Relaxed structures from a DFT study of BCl3 adsorbed on α-cristobalite SiO2(101) with 4.9 single silanols per nm²

They can include metastable forms and reference structures, such as a clean host or a free molecule. Learned potentials proposed many of the starting structures, and made any amorphous part.

A slab (BCl3H16O64Si32), relaxed in r2SCAN+rVV10 with the first 40 atoms held:
116
Lattice="12.8567 0 0 -2.0524 12.6918 0 0 0 29" pbc="T T F"
H 7.08 2.814 5
H 3.353 5.987 5
H -0.375 9.16 5
H 8.755 12.333 5
H 1.73 0.184 5.474
H 10.859 3.357 5.474
H 7.132 6.53 5.474
H 3.405 9.703 5.474
O 5.86 1.102 6.332
O 2.133 4.275 6.332
O 11.262 7.448 6.332
O 7.535 10.621 6.332
Si 6.589 2.542 6.355
Si 2.862 5.715 6.355
Si -0.866 8.888 6.355
Si 8.264 12.061 6.355
Si 2.254 0.294 6.843
O 9.267 0.518 6.773
Si 11.383 3.467 6.843
O 5.539 3.691 6.773
Si 7.656 6.64 6.843
O 1.812 6.864 6.773
Si 3.929 9.813 6.843
O 10.941 10.037 6.773
O 0 2.816 6.898
O 9.129 5.989 6.898
O 5.402 9.162 6.898
O 1.675 12.335 6.898
Si 5.232 0.017 7.345
O 2.383 1.84 7.29
Si 1.505 3.19 7.345
O 11.512 5.013 7.29
Si 10.634 6.363 7.345
O 7.785 8.186 7.29
Si 6.907 9.536 7.345
O 4.058 11.358 7.29
O 7.806 2.577 7.414
O 4.078 5.75 7.414
O 0.351 8.923 7.414
O 9.48 12.096 7.414
Si 5.378 4.891 7.849
Si 9.107 1.719 7.854
O 10.407 2.677 7.862
O 6.676 5.853 7.864
Si 1.653 8.063 7.852
O 2.953 9.022 7.863
Si 10.777 11.236 7.855
O -0.776 12.19 7.864
O 5.247 0.659 8.823
O 1.509 3.832 8.826
O 10.668 7.016 8.815
O 6.889 10.204 8.813
O 5.195 4.311 9.346
O 1.507 7.456 9.344
O 8.927 1.151 9.355
O 10.563 10.658 9.35
O 9.169 5.386 10.224
Si 9.972 6.791 10.246
Si 4.566 0.469 10.271
O 0.068 2.198 10.286
Si 0.845 3.618 10.28
O 5.453 8.601 10.3
Si 6.237 10.03 10.27
O 1.68 11.774 10.274
O 8.958 8.016 10.536
O 3.579 1.712 10.572
O -0.163 4.84 10.607
O 5.232 11.227 10.635
Si 9.398 1.393 10.889
Si 5.671 4.536 10.877
Si 1.932 7.738 10.884
Si 11.053 10.868 10.883
O 7.141 3.942 11.144
O 2.06 9.318 11.144
O -0.334 10.253 11.098
O 10.86 0.771 11.154
O 9.53 2.968 11.227
O 5.796 6.126 11.188
O 3.41 7.138 11.211
O -1.69 12.434 11.246
Si 4.959 7.477 11.333
O 5.724 0.497 11.397
Si 12.41 1.131 11.404
O 2.012 3.664 11.401
Si 8.688 4.334 11.369
O 11.117 6.814 11.386
O 7.431 10.035 11.356
Si 1.204 10.668 11.364
Si 3.337 2.804 11.747
Si -0.404 5.972 11.746
Si 8.718 9.121 11.694
O 8.33 0.652 11.845
O 4.607 3.804 11.841
O 0.862 6.978 11.821
O 10.012 10.069 11.848
Si 4.998 12.353 11.796
O 8.914 5.027 12.824
O 5.417 8.13 12.847
O -0.214 1.762 12.881
O 1.415 11.274 12.852
H 6.408 8.208 12.962
O 8.211 8.342 13.046
H 0.689 1.726 13.223
O 2.987 2.073 13.155
H 9.804 4.959 13.196
O -0.763 5.292 13.177
O 4.647 11.7 13.223
H 8.621 7.506 13.299
H 2.185 10.964 13.346
H 3.506 1.308 13.424
H -0.209 4.582 13.512
H 5.225 11.12 13.738
Cl 3.022 8.529 14.153
B 4.783 8.081 14.302
Cl 5.046 6.397 14.925
Cl 5.748 9.358 15.218

A slab (BCl3H16O64Si32), relaxed in r2SCAN+rVV10 with the first 40 atoms held:
116
Lattice="12.8567 0 0 -2.0524 12.6918 0 0 0 29" pbc="T T F"
H 7.08 2.814 5
H 3.353 5.987 5
H -0.375 9.16 5
H 8.755 12.333 5
H 1.73 0.184 5.474
H 10.859 3.357 5.474
H 7.132 6.53 5.474
H 3.405 9.703 5.474
O 5.86 1.102 6.332
O 2.133 4.275 6.332
O 11.262 7.448 6.332
O 7.535 10.621 6.332
Si 6.589 2.542 6.355
Si 2.862 5.715 6.355
Si -0.866 8.888 6.355
Si 8.264 12.061 6.355
Si 2.254 0.294 6.843
O 9.267 0.518 6.773
Si 11.383 3.467 6.843
O 5.539 3.691 6.773
Si 7.656 6.64 6.843
O 1.812 6.864 6.773
Si 3.929 9.813 6.843
O 10.941 10.037 6.773
O 0 2.816 6.898
O 9.129 5.989 6.898
O 5.402 9.162 6.898
O 1.675 12.335 6.898
Si 5.232 0.017 7.345
O 2.383 1.84 7.29
Si 1.505 3.19 7.345
O 11.512 5.013 7.29
Si 10.634 6.363 7.345
O 7.785 8.186 7.29
Si 6.907 9.536 7.345
O 4.058 11.358 7.29
O 7.806 2.577 7.414
O 4.078 5.75 7.414
O 0.351 8.923 7.414
O 9.48 12.096 7.414
Si 9.106 1.719 7.851
O 10.407 2.676 7.863
Si 5.378 4.891 7.852
O 6.679 5.848 7.863
Si 1.65 8.064 7.852
O 2.953 9.019 7.864
Si 10.782 11.239 7.851
O -0.775 12.195 7.863
O 5.254 0.662 8.821
O 1.525 3.833 8.824
O 10.651 7.01 8.823
O 6.901 10.172 8.831
O 8.928 1.142 9.35
O 5.194 4.301 9.345
O 1.445 7.486 9.346
O 10.601 10.664 9.35
O 0.063 2.181 10.246
O 9.18 5.361 10.236
O 1.754 11.69 10.241
Si 4.58 0.421 10.261
Si 0.852 3.596 10.265
Si 9.976 6.77 10.263
O 5.457 8.539 10.296
Si 6.246 9.952 10.288
O 3.556 1.627 10.588
O -0.163 4.807 10.596
O 8.964 7.981 10.604
O 5.253 11.174 10.645
Si 9.402 1.375 10.882
Si 5.665 4.522 10.88
Si 1.931 7.692 10.878
Si 11.084 10.881 10.882
O 7.136 3.914 11.14
O 3.394 7.06 11.102
O -0.304 10.273 11.138
O 10.865 0.753 11.153
O 9.53 2.944 11.234
O 5.783 6.091 11.23
O 2.065 9.258 11.247
O -1.663 12.448 11.251
O 5.735 0.456 11.39
Si 12.414 1.133 11.382
O 2.011 3.614 11.394
Si 8.68 4.309 11.371
O 11.135 6.786 11.393
Si 4.931 7.454 11.388
O 7.429 9.973 11.395
Si 1.246 10.641 11.376
Si 3.334 2.748 11.74
Si -0.397 5.927 11.745
Si 8.752 9.115 11.741
O 8.34 0.621 11.838
O 4.609 3.74 11.827
O 0.873 6.923 11.834
O 10.031 10.097 11.826
Si 5.016 12.316 11.774
O -0.212 1.803 12.849
O 8.912 4.981 12.838
O 1.48 11.313 12.841
O 5.085 8.06 12.884
H 0.694 1.758 13.187
O 2.983 2.025 13.157
H 9.819 4.941 13.172
O -0.752 5.207 13.163
H 5.977 8.122 13.244
O 8.425 8.425 13.182
H 2.379 11.252 13.192
O 4.648 11.677 13.219
H 3.398 1.175 13.339
H -0.343 4.355 13.348
H 8.828 7.572 13.379
H 5.283 11.128 13.691
Cl 8.254 11.766 14.219
B 8.015 10.415 15.285
Cl 6.394 9.779 15.5
Cl 9.33 9.758 16.203
